Relaxed surfaces of KGaTe2 (I4/mcm)

Miller indices refer to the conventional cell with roughly a = 8.6 Å, c = 6.8 Å. A slab's termination, or an adsorbate's site, needn't be the most stable one. Unless it was free, the lattice is the bulk crystal's, which may come from another functional.

A (110) slab (6 Ga, 6 K and 12 Te atoms), relaxed in r2SCAN:
24
Lattice="7.0015 0 0 3.5008 6.1059 0 0 0 33.8778" pbc="T T F"
K 1.75 0 8.167
Te 7.002 3.053 8.819
Ga 5.254 3.043 10.839
Ga 8.749 3.063 10.839
Te 3.503 1.069 10.856
Te 3.498 5.037 10.856
Te 7.002 3.053 12.833
K 1.75 0 13.886
K 5.251 0 13.894
Te 3.501 3.053 14.94
Te 7.001 1.056 16.939
Ga 1.751 3.053 16.939
Ga 5.25 3.053 16.939
Te 7.002 5.05 16.939
Te 3.501 3.053 18.938
K 1.75 0 19.992
K 5.251 0 19.984
Te 7.002 3.053 21.045
Te 3.503 1.069 23.022
Ga 5.254 3.043 23.039
Ga 8.749 3.063 23.039
Te 3.498 5.037 23.022
Te 7.002 3.053 25.059
K 1.75 0 25.711

A (110) slab (6 Ga, 6 K and 12 Te atoms), relaxed in r2SCAN with the first 11 atoms held:
24
Lattice="7.0015 0 0 3.5008 6.1059 0 0 0 32.8244" pbc="T T F"
Te 7.002 3.053 12.833
K 1.75 0 13.886
K 5.251 0 13.886
Te 3.501 3.053 14.939
Te 7.002 1.053 16.939
Ga 1.75 3.053 16.939
Ga 5.251 3.053 16.939
Te 7.002 5.053 16.939
Te 3.501 3.053 18.938
K 1.75 0 19.992
K 5.251 0 19.992
K 1.75 0 8.223
K 5.251 0 8.223
Te 7.002 3.053 8.52
Ga 5.28 3.053 10.814
Ga 8.723 3.053 10.814
Te 3.501 1.028 10.863
Te 3.501 5.078 10.863
Te 7.002 3.053 20.897
Ga 5.257 3.053 22.945
Ga 8.746 3.053 22.945
Te 3.501 1.072 22.996
Te 3.501 5.034 22.996
Te 7.002 3.053 24.877

A (100) slab (6 Ga, 6 K and 12 Te atoms), relaxed in r2SCAN:
24
Lattice="7.0015 0 0 0 8.6351 0 0 0 27.0229" pbc="T T F"
Te 0 2.892 7.739
Te 3.501 5.743 7.739
Ga 1.75 4.318 9.113
Ga 5.251 4.318 9.113
K 1.75 0 9.327
K 5.251 0 9.327
Te 3.501 2.896 10.551
Te 0 5.739 10.551
Te 0 1.432 12.118
Te 3.501 7.203 12.118
Ga 1.75 0 13.511
Ga 5.251 0 13.511
K 1.75 4.318 13.511
K 5.251 4.318 13.511
Te 3.501 1.432 14.905
Te 0 7.203 14.905
Te 0 2.896 16.472
Te 3.501 5.739 16.472
K 1.75 0 17.696
K 5.251 0 17.696
Ga 1.75 4.318 17.91
Ga 5.251 4.318 17.91
Te 3.501 2.892 19.284
Te 0 5.743 19.284

A (211) slab (8 Ga, 8 K and 16 Te atoms), relaxed in r2SCAN:
32
Lattice="7.0383 0 0 1.8146 10.9678 0 0 0 27.3952" pbc="T T F"
K 2.98 9.382 7.781
Te 6.115 4.704 8.076
Te 2.574 1.78 8.337
Ga 1.527 4.02 8.427
Te 6.325 9.144 8.635
Te 2.607 6.234 9.243
K 6.191 1.225 9.459
Ga 7.038 6.745 9.485
K 4.372 3.713 11.127
Ga 5.396 9.304 11.143
Te 2.783 9.698 11.415
Te 6.188 6.915 11.986
Te 0.874 3.209 12.063
Te 4.408 0.417 12.559
Ga 1.793 0.831 12.819
K 2.68 6.294 12.878
K 7.988 8.843 14.517
Ga 7.06 3.338 14.576
Te 4.445 3.753 14.836
Te 0.941 0.96 15.332
Te 4.48 8.222 15.41
Te 7.885 5.439 15.98
K 4.481 0.456 16.268
Ga 5.271 5.833 16.252
K 2.662 2.944 17.937
Ga 3.629 8.392 17.91
Te 8.061 8.903 18.152
Te 4.343 5.993 18.76
Ga 0.288 0.149 18.968
Te 6.279 2.389 19.058
Te 4.552 10.433 19.319
K 7.688 5.756 19.614

A (301) slab (8 Ga, 8 K and 16 Te atoms), relaxed in r2SCAN:
32
Lattice="8.6351 0 0 4.3176 11.3551 0 0 0 26.162" pbc="T T F"
Te 7.176 2.202 7.794
K 8.834 10.728 8.378
Te 11.816 9.128 8.84
Ga 8.177 0.133 8.951
Te 10.075 5.459 9.032
Ga 8.67 3.35 9.698
K 4.33 3.13 9.836
Te 1.449 1.161 10.376
Te 7.197 8.61 10.491
Ga 8.706 6.505 11.038
K 4.282 6.515 11.116
Te 7.225 4.375 11.669
Te 5.725 0.511 11.777
K 4.298 9.722 12.391
Ga 8.622 9.705 12.423
Te 2.881 3.785 13.098
Te 10.072 7.57 13.064
Ga 4.33 1.65 13.739
K 8.655 1.633 13.771
Te 7.228 10.845 14.385
Te 5.727 6.98 14.493
K 8.67 4.84 15.046
Ga 4.247 4.85 15.123
Te 5.756 2.745 15.671
Te 11.504 10.194 15.786
K 8.622 8.225 16.326
Ga 4.282 8.006 16.464
Te 2.877 5.896 17.13
Ga 4.776 11.222 17.211
Te 1.137 2.227 17.322
K 4.118 0.627 17.784
Te 5.776 9.153 18.368
